Relaxed structures: ZrWSi

The outermost plane of Zr on both faces of a (001) film of ZrWSi was replaced by Ti, Hf or Ta. The film has 12 atoms in its cell. They relaxed, at the in-plane lattice that an earlier step gave it.

A (001) film of ZrWSi, about 8 Å thick (on the ordered crystal's own axes), relaxed in PBEsol (VASP):
12
Lattice="6.9235 0 0 0 3.5066 0 0 0 19.8069" pbc="T T F"
Zr 3.1 2.63 6.636
Si 5.215 0.877 6.692
W 0.919 0.877 7.432
W 6.049 2.63 8.316
Si 1.725 2.63 9.03
Zr 3.764 0.877 9.244
Zr 0.302 0.877 10.563
Si 5.186 2.63 10.777
W 2.587 2.63 11.491
W 4.381 0.877 12.375
Si 1.753 0.877 13.115
Zr 6.561 2.63 13.171

A (001) film of ZrWSi, about 8 Å thick (on the ordered crystal's own axes), relaxed in r2SCAN (VASP):
12
Lattice="6.9235 0 0 0 3.5066 0 0 0 19.8069" pbc="T T F"
Zr 3.108 2.63 6.587
Si 5.232 0.877 6.671
W 0.916 0.877 7.41
W 6.033 2.63 8.311
Si 1.716 2.63 9.007
Zr 3.765 0.877 9.238
Zr 0.303 0.877 10.569
Si 5.177 2.63 10.799
W 2.571 2.63 11.496
W 4.378 0.877 12.397
Si 1.771 0.877 13.136
Zr 6.57 2.63 13.22

A (001) film of ZrWSi, about 8 Å thick (on the ordered crystal's own axes), with Ti for the outermost Zr, relaxed in PBEsol (VASP):
12
Lattice="6.9235 0 0 0 3.5066 0 0 0 19.5279" pbc="T T F"
Si 5.119 0.877 6.591
Ti 3.139 2.63 6.705
W 0.969 0.877 7.279
W 6.065 2.63 8.155
Si 1.726 2.63 8.901
Zr 3.752 0.877 9.128
Zr 0.29 0.877 10.4
Si 5.187 2.63 10.627
W 2.604 2.63 11.373
W 4.431 0.877 12.249
Ti 6.601 2.63 12.823
Si 1.658 0.877 12.937

A (001) film of ZrWSi, about 8 Å thick (on the ordered crystal's own axes), with Ti for the outermost Zr, relaxed in r2SCAN (VASP):
12
Lattice="6.9235 0 0 0 3.5066 0 0 0 19.5279" pbc="T T F"
Si 5.139 0.877 6.568
Ti 3.149 2.63 6.66
W 0.964 0.877 7.252
W 6.049 2.63 8.149
Si 1.715 2.63 8.877
Zr 3.754 0.877 9.122
Zr 0.292 0.877 10.406
Si 5.177 2.63 10.651
W 2.587 2.63 11.378
W 4.426 0.877 12.276
Ti 6.611 2.63 12.867
Si 1.677 0.877 12.96

A (001) film of ZrWSi, about 8 Å thick (on the ordered crystal's own axes), with Hf for the outermost Zr, relaxed in PBEsol (VASP):
12
Lattice="6.9235 0 0 0 3.5066 0 0 0 19.5279" pbc="T T F"
Si 5.211 0.877 6.548
Hf 3.108 2.63 6.544
W 0.933 0.877 7.286
W 6.044 2.63 8.169
Si 1.716 2.63 8.895
Zr 3.758 0.877 9.11
Zr 0.297 0.877 10.418
Si 5.178 2.63 10.633
W 2.582 2.63 11.359
W 4.395 0.877 12.242
Si 1.749 0.877 12.98
Hf 6.57 2.63 12.983

A (001) film of ZrWSi, about 8 Å thick (on the ordered crystal's own axes), with Hf for the outermost Zr, relaxed in r2SCAN (VASP):
12
Lattice="6.9235 0 0 0 3.5066 0 0 0 19.5279" pbc="T T F"
Si 5.221 0.877 6.531
Hf 3.121 2.63 6.506
W 0.933 0.877 7.263
W 6.028 2.63 8.162
Si 1.708 2.63 8.871
Zr 3.76 0.877 9.108
Zr 0.298 0.877 10.42
Si 5.17 2.63 10.656
W 2.567 2.63 11.366
W 4.395 0.877 12.265
Si 1.759 0.877 12.997
Hf 6.582 2.63 13.022

A (001) film of ZrWSi, about 8 Å thick (on the ordered crystal's own axes), with Ta for the outermost Zr, relaxed in PBEsol (VASP):
12
Lattice="6.9235 0 0 0 3.5066 0 0 0 19.5279" pbc="T T F"
Si 5.104 0.877 6.566
Ta 3.134 2.63 6.707
W 1.005 0.877 7.273
W 6.066 2.63 8.144
Si 1.717 2.63 8.921
Zr 3.744 0.877 9.131
Zr 0.282 0.877 10.397
Si 5.179 2.63 10.607
W 2.605 2.63 11.383
W 4.466 0.877 12.255
Ta 6.596 2.63 12.821
Si 1.643 0.877 12.962

A (001) film of ZrWSi, about 8 Å thick (on the ordered crystal's own axes), with Ta for the outermost Zr, relaxed in r2SCAN (VASP):
12
Lattice="6.9235 0 0 0 3.5066 0 0 0 19.5279" pbc="T T F"
Si 5.11 0.877 6.555
Ta 3.136 2.63 6.668
W 1.009 0.877 7.25
W 6.056 2.63 8.139
Si 1.714 2.63 8.899
Zr 3.746 0.877 9.129
Zr 0.284 0.877 10.399
Si 5.176 2.63 10.629
W 2.594 2.63 11.389
W 4.47 0.877 12.278
Ta 6.598 2.63 12.86
Si 1.648 0.877 12.972
